Relaxed crystal structures

DyNiO3 (P21/c), relaxed in r2SCAN+U:
{"group": "P2_1/n", "cell": {"a": 5.171, "b": 5.502, "c": 7.416, "beta": 90.11}, "sites": [["Dy", "4e", 0.9805, 0.073, 0.2504], ["Ni", "2b", 0.5, 0, 0], ["Ni", "2c", 0.5, 0, 0.5], ["O", "4e", 0.1004, 0.471, 0.2439], ["O", "4e", 0.7013, 0.3089, 0.0495], ["O", "4e", 0.1874, 0.2057, 0.9478]]}

Dy2NiO4 (Pbam), relaxed in r2SCAN+U:
{"group": "Pbam", "cell": {"a": 5.666, "b": 9, "c": 3.332}, "sites": [["Ni", "2a", 0, 0, 0], ["Dy", "4h", 0.0966, 0.3211, 0.5], ["O", "4h", 0.2499, 0.0508, 0.5], ["O", "4g", 0.3763, 0.2926, 0]]}

Dy2NiO4 (Cmce), relaxed in r2SCAN+U:
{"group": "Cmce", "cell": {"a": 5.241, "b": 11.497, "c": 5.602}, "sites": [["Ni", "4a", 0, 0, 0], ["Dy", "8f", 0, 0.3618, 0.0183], ["O", "8e", 0.25, 0.0309, 0.25], ["O", "8f", 0, 0.1827, -0.0918]]}
